Relaxed surfaces of Ni2MoP3 (P-3m1)

Miller indices refer to the conventional cell with roughly a = 3.4 Å, c = 16.0 Å. A slab's termination, or an adsorbate's site, needn't be the most stable one. Unless it was free, the lattice is the bulk crystal's, which may come from another functional.

A (0001) slab (4 Mo, 8 Ni and 12 P atoms), relaxed in RPBE with the first 14 atoms held:
24
Lattice="3.4028 0 0 0 5.8938 0 0 0 30.7361" pbc="T T F"
Ni 0 0 11.032
Ni 1.701 2.947 11.032
P 1.701 0.982 12.264
P 0 3.929 12.264
Mo 0 0 13.797
Mo 1.701 2.947 13.797
P 1.701 0.982 15.318
P 0 3.929 15.318
Ni 0 0 16.587
Ni 1.701 2.947 16.587
P 0 1.965 17.856
P 1.701 4.911 17.856
Mo 0 0 19.377
Mo 1.701 2.947 19.377
P 1.701 1.071 7.412
Ni 1.701 3.032 8.525
Ni 0 5.813 8.481
P 0 1.949 9.383
P 1.701 4.901 9.683
P 1.701 4.9 20.943
P 0 1.957 20.998
Ni 0 5.82 22.058
Ni 1.701 3.017 22.162
P 0 4.001 23.333

A (0001) slab with C added as an adsorbate (1 C, 8 Mo, 16 Ni and 24 P atoms), relaxed in RPBE with the first 38 atoms held:
49
Lattice="3.4028 5.8938 0 -3.4028 5.8938 0 0 0 30.7361" pbc="T T F"
P -1.701 6.965 6.162
P 1.701 6.965 6.162
Ni 0 5.813 7.231
Ni 0 11.707 7.231
Ni -1.701 3.032 7.275
Ni 1.701 3.032 7.275
P 0 1.949 8.133
P 0 7.843 8.133
P -1.701 4.901 8.433
P 1.701 4.901 8.433
Ni 0 0 9.782
Ni -1.701 2.947 9.782
Ni 1.701 2.947 9.782
Ni 0 5.894 9.782
P 0 3.929 11.014
P -1.701 6.876 11.014
P 1.701 6.876 11.014
P 0 9.823 11.014
Mo 0 0 12.547
Mo -1.701 2.947 12.547
Mo 1.701 2.947 12.547
Mo 0 5.894 12.547
P 0 3.929 14.068
P -1.701 6.876 14.068
P 1.701 6.876 14.068
P 0 9.823 14.068
Ni 0 0 15.337
Ni -1.701 2.947 15.337
Ni 1.701 2.947 15.337
Ni 0 5.894 15.337
P 0 1.965 16.606
P -1.701 4.911 16.606
P 1.701 4.911 16.606
P 0 7.858 16.606
Mo 0 0 18.127
Mo -1.701 2.947 18.127
Mo 1.701 2.947 18.127
Mo 0 5.894 18.127
P 1.696 4.922 19.571
P -1.684 4.917 19.706
P -0.006 1.944 19.793
P 0 7.86 19.761
Ni 0.112 5.824 20.829
Ni -1.724 3.013 20.85
Ni 1.668 3.115 20.86
Ni -0.047 11.659 20.854
C 2.534 4.399 22.239
P 0.824 10.263 22.51
P 0.837 4.498 22.56

A (0001) slab with C added as an adsorbate (1 C, 8 Mo, 16 Ni and 24 P atoms), relaxed in RPBE with the first 38 atoms held:
49
Lattice="3.4028 5.8938 0 -3.4028 5.8938 0 0 0 30.7361" pbc="T T F"
P 0 4.001 6.153
P 0 9.894 6.153
Ni -1.701 3.017 7.324
Ni 1.701 3.017 7.324
Ni 0 5.82 7.428
Ni 0 11.714 7.428
P 0 1.957 8.488
P -1.701 4.9 8.543
P 1.701 4.9 8.543
P 0 7.85 8.488
Mo 0 0 10.11
Mo -1.701 2.947 10.11
Mo 1.701 2.947 10.11
Mo 0 5.894 10.11
P 0 1.965 11.63
P -1.701 4.911 11.63
P 1.701 4.911 11.63
P 0 7.858 11.63
Ni 0 0 12.899
Ni -1.701 2.947 12.899
Ni 1.701 2.947 12.899
Ni 0 5.894 12.899
P 0 3.929 14.168
P -1.701 6.876 14.168
P 1.701 6.876 14.168
P 0 9.823 14.168
Mo 0 0 15.689
Mo -1.701 2.947 15.689
Mo 1.701 2.947 15.689
Mo 0 5.894 15.689
P 0 3.929 17.222
P -1.701 6.876 17.222
P 1.701 6.876 17.222
P 0 9.823 17.222
Ni 0 0 18.455
Ni -1.701 2.947 18.455
Ni 1.701 2.947 18.455
Ni 0 5.894 18.455
P -0.024 1.973 19.544
P 1.646 4.854 19.843
P -1.725 4.923 19.918
P 0.021 7.885 20.267
Ni -1.426 2.932 20.933
Ni 3.233 6.092 20.915
Ni 1.456 2.861 20.972
Ni 0 5.787 20.988
C 0.787 1.363 22.273
P -0.901 7.297 22.541
P -0.875 1.553 22.691

A (0001) slab (8 Mo, 16 Ni and 24 P atoms), relaxed in RPBE with the first 38 atoms held:
48
Lattice="3.4028 5.8938 0 -3.4028 5.8938 0 0 0 30.7361" pbc="T T F"
P -1.701 6.965 6.162
P 1.701 6.965 6.162
Ni 0 5.813 7.231
Ni 0 11.707 7.231
Ni -1.701 3.032 7.275
Ni 1.701 3.032 7.275
P 0 1.949 8.133
P 0 7.843 8.133
P -1.701 4.901 8.433
P 1.701 4.901 8.433
Ni 0 0 9.782
Ni -1.701 2.947 9.782
Ni 1.701 2.947 9.782
Ni 0 5.894 9.782
P 0 3.929 11.014
P -1.701 6.876 11.014
P 1.701 6.876 11.014
P 0 9.823 11.014
Mo 0 0 12.547
Mo -1.701 2.947 12.547
Mo 1.701 2.947 12.547
Mo 0 5.894 12.547
P 0 3.929 14.068
P -1.701 6.876 14.068
P 1.701 6.876 14.068
P 0 9.823 14.068
Ni 0 0 15.337
Ni -1.701 2.947 15.337
Ni 1.701 2.947 15.337
Ni 0 5.894 15.337
P 0 1.965 16.606
P -1.701 4.911 16.606
P 1.701 4.911 16.606
P 0 7.858 16.606
Mo 0 0 18.127
Mo -1.701 2.947 18.127
Mo 1.701 2.947 18.127
Mo 0 5.894 18.127
P 1.707 4.908 19.562
P -1.681 4.942 19.704
P -0.017 7.828 19.701
P -0.016 1.973 19.869
Ni 0.147 5.815 20.809
Ni 1.514 8.948 20.851
Ni -1.58 8.998 20.867
Ni -0.075 11.604 20.866
P 1.599 4.971 22.366
P 0.055 9.796 22.415

A (0001) slab (8 Mo, 16 Ni and 24 P atoms), relaxed in RPBE with the first 38 atoms held:
48
Lattice="3.4028 5.8938 0 -3.4028 5.8938 0 0 0 30.7361" pbc="T T F"
P 0 4.001 6.153
P 0 9.894 6.153
Ni -1.701 3.017 7.324
Ni 1.701 3.017 7.324
Ni 0 5.82 7.428
Ni 0 11.714 7.428
P 0 1.957 8.488
P -1.701 4.9 8.543
P 1.701 4.9 8.543
P 0 7.85 8.488
Mo 0 0 10.11
Mo -1.701 2.947 10.11
Mo 1.701 2.947 10.11
Mo 0 5.894 10.11
P 0 1.965 11.63
P -1.701 4.911 11.63
P 1.701 4.911 11.63
P 0 7.858 11.63
Ni 0 0 12.899
Ni -1.701 2.947 12.899
Ni 1.701 2.947 12.899
Ni 0 5.894 12.899
P 0 3.929 14.168
P -1.701 6.876 14.168
P 1.701 6.876 14.168
P 0 9.823 14.168
Mo 0 0 15.689
Mo -1.701 2.947 15.689
Mo 1.701 2.947 15.689
Mo 0 5.894 15.689
P 0 3.929 17.222
P -1.701 6.876 17.222
P 1.701 6.876 17.222
P 0 9.823 17.222
Ni 0 0 18.455
Ni -1.701 2.947 18.455
Ni 1.701 2.947 18.455
Ni 0 5.894 18.455
P 0.018 1.955 19.557
P -1.727 4.866 19.815
P 0.028 7.908 19.817
P 1.639 4.951 20.302
Ni -1.489 2.829 20.874
Ni -3.244 6.118 20.957
Ni -0.302 6.07 20.973
Ni -1.815 8.597 20.958
P -0.142 2.046 22.515
P -1.693 6.876 22.614

A (0001) slab with O added as an adsorbate (8 Mo, 16 Ni, 1 O and 24 P atoms), relaxed in RPBE with the first 38 atoms held:
49
Lattice="3.4028 5.8938 0 -3.4028 5.8938 0 0 0 30.7361" pbc="T T F"
P 0 4.001 6.153
P 0 9.894 6.153
Ni -1.701 3.017 7.324
Ni 1.701 3.017 7.324
Ni 0 5.82 7.428
Ni 0 11.714 7.428
P 0 1.957 8.488
P -1.701 4.9 8.543
P 1.701 4.9 8.543
P 0 7.85 8.488
Mo 0 0 10.11
Mo -1.701 2.947 10.11
Mo 1.701 2.947 10.11
Mo 0 5.894 10.11
P 0 1.965 11.63
P -1.701 4.911 11.63
P 1.701 4.911 11.63
P 0 7.858 11.63
Ni 0 0 12.899
Ni -1.701 2.947 12.899
Ni 1.701 2.947 12.899
Ni 0 5.894 12.899
P 0 3.929 14.168
P -1.701 6.876 14.168
P 1.701 6.876 14.168
P 0 9.823 14.168
Mo 0 0 15.689
Mo -1.701 2.947 15.689
Mo 1.701 2.947 15.689
Mo 0 5.894 15.689
P 0 3.929 17.222
P -1.701 6.876 17.222
P 1.701 6.876 17.222
P 0 9.823 17.222
Ni 0 0 18.455
Ni -1.701 2.947 18.455
Ni 1.701 2.947 18.455
Ni 0 5.894 18.455
P 0.035 1.944 19.586
P -0.035 7.838 19.586
P -1.701 4.895 19.863
Ni 1.701 8.249 20.889
Ni -1.701 8.477 20.994
Ni -3.223 6.191 21.098
Ni -0.18 6.191 21.098
P 1.701 4.785 21.29
P 1.702 6.568 22.515
P -1.701 7.01 22.559
O -1.701 6.965 24.053

A (0001) slab with O added as an adsorbate (8 Mo, 16 Ni, 1 O and 24 P atoms), relaxed in RPBE with the first 38 atoms held:
49
Lattice="3.4028 5.8938 0 -3.4028 5.8938 0 0 0 30.7361" pbc="T T F"
P -1.701 6.965 6.162
P 1.701 6.965 6.162
Ni 0 5.813 7.231
Ni 0 11.707 7.231
Ni -1.701 3.032 7.275
Ni 1.701 3.032 7.275
P 0 1.949 8.133
P 0 7.843 8.133
P -1.701 4.901 8.433
P 1.701 4.901 8.433
Ni 0 0 9.782
Ni -1.701 2.947 9.782
Ni 1.701 2.947 9.782
Ni 0 5.894 9.782
P 0 3.929 11.014
P -1.701 6.876 11.014
P 1.701 6.876 11.014
P 0 9.823 11.014
Mo 0 0 12.547
Mo -1.701 2.947 12.547
Mo 1.701 2.947 12.547
Mo 0 5.894 12.547
P 0 3.929 14.068
P -1.701 6.876 14.068
P 1.701 6.876 14.068
P 0 9.823 14.068
Ni 0 0 15.337
Ni -1.701 2.947 15.337
Ni 1.701 2.947 15.337
Ni 0 5.894 15.337
P 0 1.965 16.606
P -1.701 4.911 16.606
P 1.701 4.911 16.606
P 0 7.858 16.606
Mo 0 0 18.127
Mo -1.701 2.947 18.127
Mo 1.701 2.947 18.127
Mo 0 5.894 18.127
P 0 1.951 19.722
P -1.686 4.915 19.675
P 1.686 4.915 19.675
P 0 7.836 19.732
Ni 0 5.821 20.814
Ni 0 11.756 20.814
Ni -1.65 3.012 20.925
Ni 1.65 3.012 20.925
P 0 9.703 22.011
P 0 4.028 22.116
O 0 11.086 22.731

A (0001) slab (8 Mo, 16 Ni and 24 P atoms), relaxed in RPBE with the first 38 atoms held:
48
Lattice="3.4028 5.8938 0 -3.4028 5.8938 0 0 0 30.7361" pbc="T T F"
P 0 4.001 6.153
P 0 9.894 6.153
Ni -1.701 3.017 7.324
Ni 1.701 3.017 7.324
Ni 0 5.82 7.428
Ni 0 11.714 7.428
P 0 1.957 8.488
P -1.701 4.9 8.543
P 1.701 4.9 8.543
P 0 7.85 8.488
Mo 0 0 10.11
Mo -1.701 2.947 10.11
Mo 1.701 2.947 10.11
Mo 0 5.894 10.11
P 0 1.965 11.63
P -1.701 4.911 11.63
P 1.701 4.911 11.63
P 0 7.858 11.63
Ni 0 0 12.899
Ni -1.701 2.947 12.899
Ni 1.701 2.947 12.899
Ni 0 5.894 12.899
P 0 3.929 14.168
P -1.701 6.876 14.168
P 1.701 6.876 14.168
P 0 9.823 14.168
Mo 0 0 15.689
Mo -1.701 2.947 15.689
Mo 1.701 2.947 15.689
Mo 0 5.894 15.689
P 0 3.929 17.222
P -1.701 6.876 17.222
P 1.701 6.876 17.222
P 0 9.823 17.222
Ni 0 0 18.455
Ni -1.701 2.947 18.455
Ni 1.701 2.947 18.455
Ni 0 5.894 18.455
P 0.031 1.958 19.643
P -0.031 7.852 19.643
P -1.701 4.857 19.839
Ni 1.701 8.489 20.884
P 1.701 4.902 20.976
Ni -1.701 8.512 20.999
Ni -3.116 6.16 21.072
Ni -0.287 6.16 21.072
P 1.701 6.676 22.341
P -1.701 7.041 22.598
